Relaxed structures from a DFT study of C on Si's site near the interface of SiO2 on 4H-SiC(1-100)

They can include metastable forms and reference structures, such as a clean host or a free molecule. Learned potentials proposed many of the starting structures, and made any amorphous part.

A periodic cell (C81H4O69Si111, charge -1, net moment 1 μB), relaxed in r2SCAN:
265
Lattice="12.3112 0 0 0 10.0772 0 -0.1149 0.7693 25.09" pbc="T T T"
C 4.609 7.195 0.148
Si 7.625 5.164 0.183
Si 4.53 5.28 0.175
C 7.761 7.07 0.203
C 1.494 7.188 0.239
H 3.038 10.036 0.179
Si 1.481 5.297 0.319
Si 10.751 5.148 0.352
C 10.743 7.04 0.368
Si 6.097 2.695 1.142
Si 3.028 2.787 1.132
C 9.154 4.545 1.127
C 6.076 4.58 1.051
Si 3.059 7.768 1.135
Si 6.163 7.775 1.058
Si 9.186 2.701 1.229
Si 12.297 2.655 1.164
C 12.302 4.542 1.177
C 3.036 4.682 1.188
Si 9.214 7.761 1.199
Si 12.283 7.766 1.185
C 3.045 9.636 1.202
C 12.236 9.644 1.195
C 6.168 9.659 1.163
C 9.194 9.657 1.18
Si 4.594 0.208 2.031
C 1.529 2.093 2.036
C 4.552 2.107 2.009
Si 1.5 0.2 2.05
Si 7.665 0.194 2.095
Si 10.725 0.191 2.101
C 7.634 2.091 2.069
C 10.744 2.087 2.073
Si 6.109 5.223 2.881
Si 9.179 5.218 2.92
C 3.054 7.146 2.924
C 6.146 7.123 2.855
C 9.206 7.115 2.948
C 12.286 7.109 2.943
Si 12.282 5.208 2.955
Si 3.045 5.258 2.956
Si 1.511 2.714 3.825
Si 4.57 2.717 3.808
Si 7.651 2.712 3.834
Si 10.74 2.71 3.841
C 1.51 4.605 3.846
C 4.584 4.608 3.809
C 7.643 4.601 3.802
C 10.726 4.598 3.818
Si 7.662 7.743 3.818
Si 10.747 7.74 3.843
Si 1.51 7.755 3.837
Si 4.602 7.76 3.797
C 1.499 9.643 3.827
C 4.594 9.648 3.81
C 7.667 9.631 3.848
C 10.735 9.629 3.855
Si 3.046 0.192 4.711
Si 6.124 0.193 4.719
Si 9.202 0.19 4.742
Si 12.277 0.192 4.734
C 3.042 2.089 4.705
C 6.111 2.088 4.694
C 9.198 2.088 4.717
C 12.28 2.09 4.714
Si 1.499 5.235 5.628
Si 4.585 5.236 5.595
Si 7.655 5.234 5.593
Si 10.732 5.234 5.604
C 1.503 7.13 5.62
C 4.595 7.133 5.586
C 7.663 7.126 5.589
C 10.743 7.125 5.61
Si 3.037 2.714 6.484
Si 6.122 2.712 6.469
Si 9.204 2.713 6.5
Si 12.268 2.717 6.495
C 3.046 4.606 6.5
C 6.115 4.602 6.469
C 9.199 4.604 6.482
C 12.262 4.608 6.504
Si 3.051 7.752 6.501
Si 6.137 7.754 6.493
Si 9.203 7.755 6.494
Si 12.266 7.753 6.526
C 3.041 9.64 6.487
C 6.129 9.64 6.486
C 9.209 9.642 6.504
C 12.274 9.64 6.504
C 4.584 2.087 7.332
C 1.49 2.09 7.365
C 7.657 2.087 7.352
C 10.745 2.098 7.396
Si 1.498 10.272 7.39
Si 4.587 10.268 7.366
Si 7.671 10.272 7.388
Si 10.742 10.276 7.413
Si 6.119 5.237 8.247
Si 3.044 5.234 8.295
Si 9.201 5.239 8.27
Si 12.247 5.241 8.299
C 3.051 7.13 8.287
C 6.153 7.127 8.268
C 9.205 7.131 8.254
C 12.247 7.132 8.316
Si 1.473 2.708 9.142
Si 4.591 2.712 9.091
Si 7.667 2.722 9.127
C 7.647 4.603 9.093
C 4.594 9.627 9.128
Si 10.734 2.734 9.194
C 1.479 4.599 9.156
C 4.6 4.602 9.168
C 10.719 4.621 9.214
Si 4.625 7.744 9.156
Si 1.49 7.758 9.177
Si 7.705 7.769 9.177
Si 10.684 7.77 9.222
C 1.49 9.644 9.166
C 7.685 9.649 9.152
C 10.743 9.654 9.183
C 3.045 2.057 9.918
C 6.107 2.078 9.964
C 9.189 2.123 10.005
Si 3.055 10.236 10.014
Si 6.138 10.269 10.007
C -0.029 2.113 10.119
Si -0.046 10.282 10.102
Si 9.215 10.305 10.091
Si 7.653 5.213 10.853
Si 1.459 5.254 10.926
C 4.689 7.122 10.935
Si 4.646 5.229 10.984
Si 10.675 5.25 11.04
C 1.46 7.144 10.953
C 7.825 7.126 10.975
C 10.511 7.157 11.052
Si 3.028 2.708 11.617
Si 6.061 2.674 11.724
C 3.022 4.601 11.743
C 9.132 7.469 11.715
Si 9.196 2.627 11.835
C 9.102 4.517 11.798
Si 3.101 7.707 11.778
Si 6.247 7.812 11.809
Si 12.16 7.791 11.836
C 3.072 9.575 11.795
C 6.152 9.68 11.769
C 9.232 9.931 11.832
Si -0.027 2.77 11.947
C 6.188 4.549 11.851
C 12.252 4.666 11.931
C -0.044 9.646 11.898
C 4.503 2.091 12.595
C 1.605 2.057 12.65
C 7.562 2.127 12.693
Si 1.556 10.227 12.682
Si 4.602 10.271 12.652
Si 7.695 10.349 12.658
C 10.758 2.132 12.783
Si 10.719 10.328 12.798
O 9.086 7.518 13.136
O 8.667 4.917 13.168
O 3.282 6.932 13.231
O 12.198 7.12 13.333
Si 2.978 5.341 13.448
O 6.49 7.45 13.415
Si 7.114 4.457 13.517
Si 0.064 5.524 13.609
H 10.713 2.574 13.786
O 7.216 2.86 13.928
O 2.114 2.525 13.959
Si 3.758 2.775 14.128
Si 7.85 8.03 14.144
O 7.722 9.654 14.148
H 4.636 9.815 14.059
O 1.549 5.272 14.193
O 1.755 9.74 14.22
O 3.98 4.406 14.337
O 10.825 9.798 14.375
O 11.382 5.096 14.811
O 6.574 5.16 14.834
O 4.195 2.086 15.502
Si 1.821 9.009 15.65
O 7.935 7.705 15.749
O 2.883 7.771 15.721
Si 11.262 9.402 15.878
O 0.309 8.503 15.952
Si 11.378 4.682 16.367
Si 6.136 5.16 16.373
O 11.07 3.095 16.457
O 5.153 6.443 16.543
O 10.09 8.666 16.687
O 11.625 0.619 16.766
Si 4.036 7.55 16.848
O 2.327 10.103 16.753
Si 4.219 2.848 16.926
O 5.508 3.792 16.971
O 2.991 3.882 17.122
O 0.495 4.94 17.128
O 10.193 5.446 17.133
O 4.671 9.043 17.148
O 7.499 5.198 17.188
Si 8.591 8.303 17.15
Si 11.751 2.027 17.461
O 0.977 2.438 17.749
Si 3.615 10.164 17.744
Si 1.565 3.945 17.849
O 7.815 9.583 17.872
O 4.199 1.588 17.957
Si 8.829 5.507 17.991
O 3.234 7.127 18.202
O 8.664 7.116 18.296
O 11.05 2.109 18.911
O 8.893 4.348 19.147
O 3.19 9.606 19.213
O 1.82 4.361 19.39
Si 8.02 10.162 19.416
Si 3.317 8.017 19.554
O 9.59 9.765 19.591
O 7.892 1.754 19.725
O 4.792 7.743 20.148
Si 8.553 3.218 20.29
O 11.674 8.134 20.352
O 7.002 9.281 20.39
Si 11.281 2.138 20.513
O 2.064 7.601 20.462
Si 10.657 9.359 20.73
Si 1.199 4.334 20.879
O 0.194 3.07 21
Si 6.103 8.053 21.038
O 11.532 10.697 21.034
O 9.896 2.754 21.076
O 0.378 5.727 21.085
Si 0.598 7.335 21.077
O 6.922 6.658 21.23
O 7.783 4.157 21.421
O 9.653 8.975 21.931
O 2.426 4.131 21.953
Si 7.797 5.629 22.149
O 9.232 6.422 22.336
O 5.498 8.364 22.504
O 0.616 7.904 22.577
Si 9.363 7.889 23.06
O 2.938 8.964 23.107
Si 2.738 4.506 23.497
Si 1.408 8.795 23.647
Si 4.48 8.93 23.604
O 7.312 5.46 23.704
O 0.771 10.31 23.686
O 4.965 10.498 23.738
O 4.09 5.419 23.753
O 7.645 0.902 23.862
O 10.495 0.873 23.89
O 1.455 5.426 23.908
O 7.987 8.239 23.896
H 10.695 5.499 24.032
O 10.64 8.126 24.037
Si 11.984 1.042 24.569
Si 6.169 1.12 24.561
Si 9.07 1.208 24.604
O 2.856 3.262 24.573
O 5.956 2.73 24.749
O -0.093 2.662 24.768
O 9.08 2.831 24.814

A periodic cell (C81H4O69Si111), relaxed in r2SCAN:
265
Lattice="12.3112 0 0 0 10.0772 0 -0.1149 0.7693 25.09" pbc="T T T"
C 4.609 7.2 0.148
Si 7.625 5.17 0.184
Si 4.529 5.285 0.175
C 7.761 7.076 0.203
C 1.494 7.192 0.237
H 3.038 10.041 0.175
Si 1.482 5.302 0.317
Si 10.752 5.153 0.352
C 10.743 7.045 0.368
Si 6.097 2.701 1.141
Si 3.029 2.793 1.132
C 6.076 4.585 1.055
C 9.155 4.551 1.131
Si 3.059 7.773 1.129
Si 6.163 7.781 1.053
Si 9.187 2.707 1.228
Si 12.297 2.661 1.162
C 12.302 4.548 1.179
C 3.036 4.687 1.191
Si 9.214 7.768 1.196
Si 12.284 7.771 1.181
C 3.045 9.642 1.199
C 12.237 9.649 1.193
C 6.168 9.665 1.161
C 9.194 9.664 1.179
Si 1.5 0.206 2.044
Si 4.594 0.214 2.025
C 1.528 2.099 2.038
C 4.553 2.113 2.012
Si 7.666 0.201 2.089
Si 10.725 0.198 2.095
C 7.635 2.098 2.071
C 10.745 2.093 2.075
Si 6.11 5.23 2.879
Si 9.18 5.225 2.918
C 6.147 7.129 2.855
C 9.207 7.122 2.949
C 12.287 7.115 2.943
C 3.054 7.152 2.924
Si 12.283 5.214 2.953
Si 3.046 5.264 2.955
Si 1.511 2.72 3.823
Si 4.571 2.723 3.805
Si 7.651 2.72 3.832
Si 10.741 2.718 3.838
C 4.586 4.614 3.814
C 7.644 4.608 3.806
C 10.727 4.605 3.821
Si 7.662 7.75 3.811
Si 10.748 7.747 3.836
Si 1.511 7.761 3.83
Si 4.603 7.766 3.79
C 1.5 9.648 3.824
C 7.667 9.638 3.846
C 4.594 9.654 3.808
C 1.51 4.611 3.85
C 10.736 9.636 3.853
Si 3.046 0.198 4.702
Si 6.123 0.201 4.709
Si 9.203 0.199 4.732
Si 12.28 0.199 4.724
C 3.042 2.094 4.706
C 6.112 2.096 4.698
C 9.199 2.096 4.721
C 12.279 2.097 4.718
Si 1.5 5.241 5.627
Si 4.586 5.242 5.595
Si 7.656 5.242 5.591
Si 10.733 5.242 5.602
C 1.505 7.136 5.62
C 4.597 7.139 5.585
C 7.664 7.134 5.59
C 10.744 7.132 5.609
Si 3.037 2.719 6.479
Si 6.121 2.722 6.467
Si 9.205 2.726 6.497
Si 12.27 2.725 6.494
C 3.048 4.61 6.505
C 6.12 4.609 6.478
C 9.2 4.613 6.489
C 12.261 4.614 6.512
Si 3.054 7.756 6.494
Si 6.136 7.76 6.485
Si 9.205 7.763 6.484
Si 12.269 7.758 6.516
C 3.042 9.645 6.484
C 6.128 9.648 6.481
C 12.277 9.646 6.499
C 9.21 9.652 6.5
C 4.583 2.092 7.333
C 1.49 2.094 7.367
C 7.661 2.104 7.363
C 10.743 2.111 7.408
Si 1.501 10.276 7.38
Si 4.585 10.274 7.357
Si 7.667 10.286 7.366
Si 10.748 10.288 7.392
Si 3.046 5.235 8.294
Si 6.124 5.239 8.253
Si 12.247 5.241 8.303
Si 9.203 5.25 8.271
C 3.054 7.13 8.285
C 6.153 7.131 8.267
C 9.208 7.142 8.253
C 12.253 7.134 8.315
Si 1.479 2.711 9.139
Si 4.585 2.717 9.086
Si 7.66 2.725 9.138
C 7.66 4.623 9.129
C 4.59 9.628 9.123
C 7.673 9.655 9.129
Si 10.742 2.732 9.206
C 1.479 4.6 9.162
C 4.604 4.605 9.177
C 10.709 4.634 9.243
Si 4.622 7.744 9.152
Si 1.499 7.755 9.169
Si 7.699 7.778 9.158
Si 10.697 7.775 9.204
C 1.495 9.643 9.161
C 10.756 9.657 9.162
C 3.045 2.06 9.923
C 6.102 2.08 9.96
C 9.188 2.074 10.04
Si 3.055 10.239 10.012
Si 6.123 10.274 9.99
Si 9.214 10.26 10.03
C -0.024 2.111 10.122
Si -0.031 10.283 10.087
Si 1.463 5.244 10.932
Si 7.683 5.285 10.884
C 1.478 7.136 10.947
C 4.688 7.12 10.938
Si 4.649 5.226 10.992
C 7.826 7.238 10.981
Si 10.664 5.314 11.065
C 10.536 7.248 11.057
Si 3.027 2.712 11.622
Si 6.069 2.68 11.71
Si 9.203 2.684 11.805
C 3.025 4.601 11.753
C 9.115 4.562 11.831
Si 3.105 7.706 11.782
Si 6.222 7.813 11.822
Si 12.21 7.783 11.83
C 9.15 7.889 11.767
C 9.212 9.521 11.775
C 3.071 9.578 11.794
C 6.128 9.678 11.758
Si -0.042 2.755 11.946
C 6.218 4.563 11.862
C 12.234 4.67 11.942
C -0.021 9.632 11.883
C 4.512 2.103 12.598
C 7.605 2.086 12.612
Si 7.664 10.286 12.629
C 10.704 2.031 12.716
C 1.601 2.061 12.661
Si 1.564 10.229 12.691
Si 4.59 10.285 12.655
Si 10.738 10.216 12.778
O 8.685 4.91 13.207
O 3.283 6.934 13.233
O 9.076 7.562 13.187
O 12.217 7.122 13.33
O 6.473 7.456 13.431
Si 7.137 4.41 13.534
Si 2.98 5.344 13.459
Si 0.065 5.526 13.627
H 10.621 2.392 13.752
O 7.294 2.787 13.878
O 2.119 2.521 13.965
Si 3.762 2.781 14.14
O 7.703 9.669 14.139
H 4.638 9.822 14.059
O 1.551 5.266 14.199
Si 7.816 8.037 14.191
O 1.747 9.723 14.22
O 3.984 4.41 14.34
O 10.824 9.758 14.357
O 11.377 5.103 14.819
O 6.579 5.072 14.855
O 4.218 2.089 15.503
O 2.87 7.751 15.724
Si 1.816 8.993 15.657
O 7.889 7.722 15.783
Si 11.253 9.386 15.882
O 0.299 8.491 15.951
Si 11.371 4.682 16.38
Si 6.13 5.139 16.396
O 11.057 3.095 16.454
O 5.146 6.424 16.51
O 11.606 0.624 16.732
O 10.066 8.66 16.671
O 2.323 10.092 16.748
Si 4.032 7.529 16.847
Si 4.217 2.833 16.942
O 5.506 3.779 17.011
O 2.983 3.863 17.111
O 0.493 4.933 17.128
O 10.187 5.45 17.14
O 4.665 9.025 17.135
O 7.497 5.212 17.198
Si 8.578 8.308 17.183
Si 11.738 2.022 17.456
O 0.966 2.428 17.737
Si 3.611 10.142 17.744
Si 1.56 3.933 17.85
O 7.806 9.59 17.887
O 4.192 1.566 17.957
Si 8.827 5.506 18.01
O 3.246 7.1 18.204
O 8.665 7.116 18.314
O 11.043 2.091 18.906
O 8.89 4.342 19.153
O 3.185 9.58 19.206
O 1.822 4.35 19.387
Si 8.019 10.163 19.436
Si 3.32 7.994 19.558
O 9.59 9.756 19.591
O 7.891 1.752 19.74
O 4.797 7.733 20.151
Si 8.555 3.214 20.304
O 11.674 8.123 20.35
O 7.002 9.278 20.402
Si 11.284 2.127 20.51
O 2.065 7.579 20.46
Si 10.659 9.35 20.729
Si 1.2 4.325 20.878
O 0.2 3.058 20.989
Si 6.104 8.046 21.046
O 11.536 10.687 21.03
O 9.903 2.75 21.078
O 0.374 5.715 21.084
Si 0.597 7.323 21.077
O 6.926 6.653 21.234
O 7.79 4.153 21.433
O 9.654 8.974 21.932
O 2.426 4.127 21.955
Si 7.8 5.627 22.156
O 9.234 6.42 22.346
O 5.498 8.358 22.509
O 0.616 7.9 22.574
Si 9.364 7.89 23.062
O 2.937 8.965 23.105
Si 2.738 4.507 23.497
Si 1.407 8.796 23.641
Si 4.478 8.933 23.602
O 7.312 5.461 23.711
O 0.77 10.311 23.684
O 4.965 10.5 23.737
O 4.089 5.42 23.756
O 7.645 0.909 23.86
O 10.495 0.879 23.888
O 1.456 5.425 23.91
O 7.989 8.245 23.899
H 10.696 5.499 24.034
O 10.642 8.131 24.039
Si 11.984 1.047 24.564
Si 6.169 1.125 24.555
Si 9.07 1.215 24.6
O 2.856 3.264 24.577
O -0.092 2.666 24.77
O 5.955 2.735 24.751
O 9.08 2.837 24.816

A periodic cell (C81H4O69Si111, charge +1, net moment 1 μB), relaxed in r2SCAN:
265
Lattice="12.3112 0 0 0 10.0772 0 -0.1149 0.7693 25.09" pbc="T T T"
C 4.608 7.196 0.146
Si 7.623 5.165 0.179
Si 4.529 5.282 0.171
C 7.759 7.071 0.2
C 1.494 7.189 0.236
H 3.038 10.037 0.177
Si 10.751 5.149 0.346
Si 1.482 5.299 0.312
C 10.742 7.042 0.364
Si 6.161 7.778 1.048
Si 6.096 2.698 1.138
Si 3.028 2.79 1.129
C 9.154 4.547 1.127
C 6.075 4.582 1.054
Si 3.059 7.77 1.125
Si 9.186 2.704 1.224
Si 12.297 2.658 1.159
C 12.302 4.544 1.177
C 3.036 4.684 1.189
Si 9.213 7.764 1.19
Si 12.283 7.768 1.175
C 3.045 9.638 1.201
C 12.236 9.646 1.192
C 6.167 9.661 1.16
C 9.193 9.66 1.177
Si 1.499 0.202 2.041
Si 4.594 0.211 2.022
C 1.528 2.096 2.038
C 4.553 2.109 2.012
Si 7.665 0.197 2.085
Si 10.724 0.194 2.091
C 7.634 2.093 2.07
C 10.744 2.088 2.074
Si 6.108 5.226 2.872
Si 9.179 5.221 2.91
Si 12.282 5.211 2.946
Si 3.044 5.26 2.949
C 3.053 7.148 2.925
C 6.144 7.125 2.855
C 9.206 7.117 2.947
C 12.286 7.111 2.941
Si 1.511 2.717 3.819
Si 4.569 2.72 3.801
Si 7.65 2.715 3.826
Si 10.741 2.713 3.833
C 1.508 4.607 3.848
C 4.584 4.611 3.812
C 7.643 4.603 3.802
C 10.726 4.601 3.818
Si 7.66 7.745 3.803
Si 10.748 7.742 3.828
Si 1.51 7.758 3.826
Si 4.602 7.762 3.787
C 1.498 9.645 3.827
C 7.666 9.633 3.847
C 4.593 9.65 3.811
C 10.735 9.631 3.854
Si 3.045 0.195 4.701
Si 6.123 0.197 4.706
Si 9.202 0.194 4.727
Si 12.278 0.195 4.721
C 3.041 2.091 4.708
C 6.111 2.091 4.698
C 9.198 2.09 4.721
C 12.278 2.093 4.718
Si 1.499 5.238 5.62
Si 4.583 5.238 5.586
Si 7.653 5.236 5.58
Si 10.733 5.236 5.592
C 1.502 7.133 5.623
C 4.594 7.135 5.589
C 7.661 7.129 5.587
C 10.743 7.127 5.607
Si 3.036 2.717 6.475
Si 6.118 2.716 6.461
Si 9.204 2.715 6.49
Si 12.271 2.72 6.488
C 3.045 4.609 6.504
C 6.116 4.605 6.472
C 9.198 4.604 6.482
C 12.259 4.611 6.509
Si 3.05 7.755 6.493
Si 6.135 7.757 6.478
Si 9.203 7.758 6.467
Si 12.267 7.756 6.511
C 3.041 9.643 6.49
C 6.128 9.643 6.487
C 9.209 9.645 6.504
C 12.275 9.642 6.504
C 4.583 2.09 7.336
C 1.489 2.094 7.37
C 7.659 2.091 7.363
C 10.743 2.103 7.408
Si 1.5 10.276 7.381
Si 4.584 10.273 7.357
Si 7.666 10.275 7.367
Si 10.748 10.279 7.392
Si 6.111 5.237 8.235
C 9.204 7.13 8.241
Si 3.042 5.236 8.287
Si 9.201 5.237 8.25
Si 12.253 5.241 8.289
C 3.049 7.132 8.293
C 6.154 7.13 8.273
C 12.245 7.134 8.323
Si 1.479 2.712 9.136
Si 4.583 2.716 9.085
Si 7.653 2.719 9.124
C 7.649 4.611 9.1
Si 4.619 7.749 9.149
Si 7.71 7.764 9.137
C 4.594 9.631 9.132
Si 10.747 2.731 9.193
C 1.476 4.604 9.162
C 4.6 4.606 9.173
C 10.712 4.628 9.224
Si 1.492 7.762 9.175
Si 10.679 7.767 9.182
C 1.491 9.647 9.17
C 7.681 9.644 9.154
C 10.749 9.65 9.181
C 3.045 2.063 9.926
C 6.104 2.081 9.972
C 9.188 2.118 10.035
Si 3.054 10.244 10.013
Si 6.126 10.274 9.999
Si 9.219 10.307 10.024
C -0.027 2.115 10.127
Si -0.033 10.286 10.098
Si 7.652 5.197 10.846
Si 1.463 5.257 10.926
C 4.689 7.128 10.939
Si 4.634 5.233 10.978
Si 10.678 5.243 11.033
C 1.455 7.149 10.962
C 7.835 7.161 10.983
C 10.489 7.198 11.055
Si 3.028 2.718 11.622
Si 6.051 2.689 11.72
C 9.125 7.423 11.729
Si 9.202 2.68 11.834
C 3.021 4.61 11.75
C 9.102 4.556 11.815
Si 3.098 7.716 11.788
Si 6.22 7.809 11.823
C 3.073 9.583 11.797
C 6.148 9.677 11.776
C 9.241 9.965 11.836
Si -0.023 2.776 11.941
C 6.196 4.571 11.856
C 12.241 4.682 11.934
Si 12.183 7.79 11.863
C -0.036 9.644 11.905
C 4.506 2.103 12.605
C 1.604 2.069 12.662
C 7.579 2.143 12.667
Si 1.57 10.234 12.7
Si 4.587 10.285 12.663
Si 7.641 10.363 12.672
C 10.741 2.124 12.768
Si 10.783 10.325 12.841
O 9.095 7.611 13.044
O 8.659 4.987 13.171
O 3.291 6.942 13.233
O 12.163 7.116 13.349
O 6.497 7.43 13.424
Si 7.115 4.471 13.534
Si 2.98 5.353 13.459
Si 0.056 5.52 13.633
H 10.681 2.532 13.787
O 7.277 2.864 13.905
O 2.112 2.534 13.964
O 7.739 9.653 14.143
H 4.642 9.822 14.066
Si 3.755 2.786 14.15
O 1.547 5.284 14.189
Si 7.791 8.039 14.201
O 1.761 9.736 14.226
O 3.984 4.416 14.335
O 10.824 9.781 14.387
O 6.569 5.146 14.849
O 11.369 5.072 14.812
O 4.209 2.09 15.507
O 2.896 7.766 15.718
Si 1.836 9.003 15.667
O 7.943 7.694 15.761
O 0.319 8.491 15.943
Si 11.276 9.386 15.91
Si 11.376 4.661 16.383
Si 6.134 5.154 16.404
O 11.07 3.074 16.453
O 5.16 6.443 16.538
O 10.091 8.634 16.672
O 11.625 0.61 16.771
O 2.335 10.101 16.758
Si 4.22 2.84 16.948
Si 4.038 7.544 16.864
O 5.512 3.783 16.983
O 2.99 3.873 17.116
O 0.5 4.926 17.115
O 10.19 5.433 17.132
O 4.674 9.039 17.15
O 7.511 5.201 17.183
Si 8.607 8.293 17.197
Si 11.752 2.019 17.477
O 0.98 2.428 17.744
Si 3.619 10.152 17.764
Si 1.566 3.937 17.857
O 7.821 9.572 17.873
O 4.202 1.576 17.965
Si 8.836 5.484 18.012
O 3.23 7.117 18.204
O 8.676 7.096 18.312
O 11.049 2.101 18.918
O 8.895 4.323 19.15
O 3.186 9.588 19.221
O 1.817 4.356 19.391
Si 8.023 10.153 19.432
Si 3.313 7.999 19.569
O 9.594 9.744 19.581
O 7.895 1.739 19.734
O 4.794 7.727 20.145
Si 8.554 3.2 20.308
O 11.67 8.116 20.349
O 7.001 9.265 20.386
Si 11.285 2.124 20.525
O 2.06 7.58 20.467
Si 10.658 9.344 20.73
Si 1.198 4.323 20.886
O 0.201 3.054 21.001
Si 6.102 8.039 21.041
O 11.534 10.681 21.032
O 9.899 2.739 21.088
O 0.371 5.711 21.091
Si 0.591 7.319 21.082
O 6.923 6.646 21.229
O 7.786 4.147 21.428
O 9.645 8.971 21.927
O 2.43 4.123 21.953
Si 7.797 5.62 22.152
O 9.23 6.416 22.344
O 5.498 8.358 22.503
O 0.608 7.898 22.578
Si 9.358 7.886 23.058
O 2.936 8.959 23.102
Si 2.741 4.501 23.494
Si 1.406 8.794 23.638
Si 4.477 8.93 23.596
O 7.308 5.454 23.708
O 0.772 10.31 23.685
O 4.962 10.496 23.737
O 4.092 5.415 23.755
O 7.643 0.904 23.858
O 10.495 0.875 23.887
O 1.458 5.42 23.908
O 7.985 8.241 23.897
H 10.695 5.493 24.028
O 10.636 8.129 24.036
Si 11.985 1.044 24.56
Si 6.167 1.122 24.552
Si 9.069 1.211 24.595
O 2.857 3.26 24.577
O -0.092 2.663 24.769
O 5.954 2.731 24.75
O 9.079 2.833 24.814
